Relaxed surfaces of Ti5N4Cd4 (P-3m1)

Miller indices refer to the conventional cell with roughly a = 3.0 Å, c = 22.2 Å. A slab's termination, or an adsorbate's site, needn't be the most stable one. Unless it was free, the lattice is the bulk crystal's, which may come from another functional.

A (0001) slab (4 Cd, 4 N and 5 Ti atoms), relaxed in r2SCAN:
13
Lattice="3.0327 0 0 -1.5164 2.6264 0 0 0 34.061" pbc="T T F"
Cd 1.516 0.875 7.183
Cd 0 1.751 9.89
Ti 1.516 0.875 12.306
N 0 0 13.36
Ti 0 1.751 14.605
N 1.516 0.875 15.838
Ti 0 0 17.03
N 0 1.751 18.223
Ti 1.516 0.875 19.456
N 0 0 20.701
Ti 0 1.751 21.755
Cd 1.516 0.875 24.171
Cd 0 1.751 26.878

A (01-13) slab (20 Cd, 20 N and 25 Ti atoms), relaxed in r2SCAN with the first 25 atoms held:
65
Lattice="3.0327 0 0 -1.5164 23.3151 0 0 0 28.0105" pbc="T T F"
Cd 0 10.294 11.558
N 1.516 1.419 11.954
Cd 1.516 16.016 12.294
Ti 0 18.57 12.307
Ti 0 2.877 12.361
N 1.516 4.346 12.763
N 1.516 19.856 12.775
Ti 0 5.633 13.232
Cd 1.516 8.187 13.245
Ti 0 21.325 13.178
N 1.516 22.784 13.585
Ti 1.516 0.888 14.005
Cd 1.516 11.182 14.03
Cd 0 13.908 13.981
N 0 2.306 14.426
Ti 1.516 3.765 14.833
Cd 0 16.904 14.766
Ti 1.516 19.458 14.779
N 0 5.234 15.235
N 0 20.744 15.247
Ti 1.516 22.213 15.65
Ti 1.516 6.52 15.704
Cd 0 9.074 15.717
N 1.516 0.356 16.056
Cd 1.516 14.796 16.453
Cd 1.516 14.487 7.059
Ti 0 16.998 7.506
N 1.516 18.276 7.758
Cd 0 12.021 8.083
Ti 0 19.643 8.406
N 1.516 21.092 8.687
Cd 1.516 9.549 9.033
Ti 0 22.461 9.236
N 0 0.579 9.457
Cd 0 15.072 9.762
Ti 1.516 17.662 9.815
Ti 1.516 1.929 10.016
N 0 3.448 10.245
N 0 19.018 10.324
Cd 0 7.237 10.518
Ti 1.516 4.662 10.734
Ti 1.516 20.437 10.753
Cd 1.516 12.875 11.121
N 0 21.903 11.134
Ti 0 0.032 11.568
Ti 0 1.743 16.443
N 1.516 3.188 16.876
Cd 0 12.216 16.89
Ti 0 4.654 17.258
Ti 0 20.429 17.277
Cd 1.516 17.853 17.492
N 1.516 6.073 17.686
N 1.516 21.642 17.766
Ti 0 23.161 17.995
Ti 0 7.429 18.196
Cd 1.516 10.019 18.249
N 0 1.196 18.553
Ti 1.516 2.63 18.775
Cd 0 15.541 18.978
N 0 3.998 19.323
Ti 1.516 5.448 19.604
Cd 1.516 13.069 19.928
N 0 6.814 20.253
Ti 1.516 8.093 20.504
Cd 0 10.603 20.952

A (01-12) slab (20 Cd, 20 N and 25 Ti atoms), relaxed in r2SCAN with the first 35 atoms held:
65
Lattice="3.0327 0 0 0 22.5633 0 0 0 30.1131" pbc="T T F"
N 1.516 4.185 11.647
N 0 21.811 11.929
Ti 0 5.413 12.253
Ti 1.516 0.611 12.502
Cd 1.516 7.95 12.546
Cd 1.516 15.836 12.459
Ti 0 18.373 12.751
N 0 1.976 13.076
N 1.516 19.601 13.358
Ti 1.516 3.381 13.64
Cd 1.516 10.841 13.654
Cd 0 13.556 13.905
Ti 0 21.017 13.919
N 0 4.797 14.201
N 1.516 22.422 14.483
Ti 1.516 6.024 14.807
Cd 0 16.448 15.013
Ti 0 1.223 15.057
Cd 0 8.561 15.1
Ti 1.516 18.985 15.306
N 1.516 2.587 15.63
N 0 20.212 15.912
Ti 0 3.992 16.194
Cd 0 11.453 16.209
Cd 1.516 14.168 16.459
Ti 1.516 21.628 16.473
N 1.516 5.408 16.755
N 0 0.47 17.037
Ti 0 6.636 17.362
Ti 1.516 1.834 17.611
Cd 1.516 17.059 17.567
Cd 1.516 9.173 17.655
Ti 0 19.596 17.86
N 0 3.198 18.184
N 1.516 20.824 18.466
Cd 1.516 14.873 7.165
Ti 0 17.338 7.808
N 1.516 18.584 8.194
Cd 0 12.397 8.454
Ti 0 19.871 8.983
N 1.516 21.288 9.416
Cd 0 15.199 9.902
Ti 0 0.024 10.102
Ti 1.516 17.749 10.173
N 1.516 1.431 10.499
N 0 19.035 10.823
Cd 0 10.16 10.909
Ti 0 2.724 11.223
Cd 1.516 12.861 11.195
Ti 1.516 20.404 11.403
Ti 1.516 4.605 18.71
Cd 1.516 12.148 18.918
Ti 0 22.285 18.89
Cd 0 14.849 19.204
N 0 5.974 19.29
N 1.516 1.015 19.614
Ti 1.516 7.26 19.94
Ti 0 2.422 20.011
Cd 0 9.81 20.211
N 1.516 3.721 20.697
Ti 0 5.138 21.13
Cd 0 12.613 21.659
N 1.516 6.425 21.919
Ti 0 7.671 22.305
Cd 1.516 10.136 22.948

A (01-11) slab (16 Cd, 16 N and 20 Ti atoms), relaxed in r2SCAN with the first 29 atoms held:
52
Lattice="3.0327 0 0 -1.5164 22.1 0 0 0 28.9382" pbc="T T F"
Ti 1.516 2.931 11.715
Cd 1.516 15.44 11.981
N 0 21.436 12.146
N 0 4.273 12.436
Cd 1.516 10.34 12.592
Ti 0 17.926 12.566
Ti 0 0.624 12.873
Ti 1.516 5.422 13.181
Cd 0 13.008 13.154
N 1.516 19.075 13.31
N 1.516 1.913 13.601
Cd 0 7.908 13.765
Ti 0 20.417 14.031
Ti 0 3.244 14.323
Cd 0 15.752 14.589
N 1.516 21.748 14.753
N 1.516 4.585 15.044
Cd 0 10.652 15.2
Ti 1.516 18.238 15.173
Ti 1.516 0.936 15.481
Ti 0 5.734 15.788
Cd 1.516 13.32 15.762
N 0 19.388 15.918
N 0 2.225 16.208
Cd 1.516 8.22 16.373
Ti 1.516 20.729 16.639
Ti 1.516 3.556 16.931
Cd 1.516 16.064 17.197
N 0 22.06 17.361
Ti 0 17.526 7.6
N 1.516 18.704 8.059
Ti 0 19.865 9.012
Cd 0 15.048 9.266
N 1.516 21.216 9.595
Ti 1.516 17.589 9.913
Ti 1.516 0.316 10.414
Cd 1.516 12.661 10.399
N 0 18.803 10.733
N 0 1.689 10.939
Ti 1.516 20.103 11.467
N 0 4.867 17.633
Ti 0 1.292 17.954
Cd 1.516 11.047 17.989
Ti 1.516 6.061 18.423
Cd 0 13.688 18.588
N 1.516 2.472 18.797
Cd 0 8.571 18.974
Ti 0 3.84 19.382
N 1.516 5.034 20.308
Ti 0 6.225 20.823
Cd 0 11.194 20.758
Cd 1.516 8.608 21.733
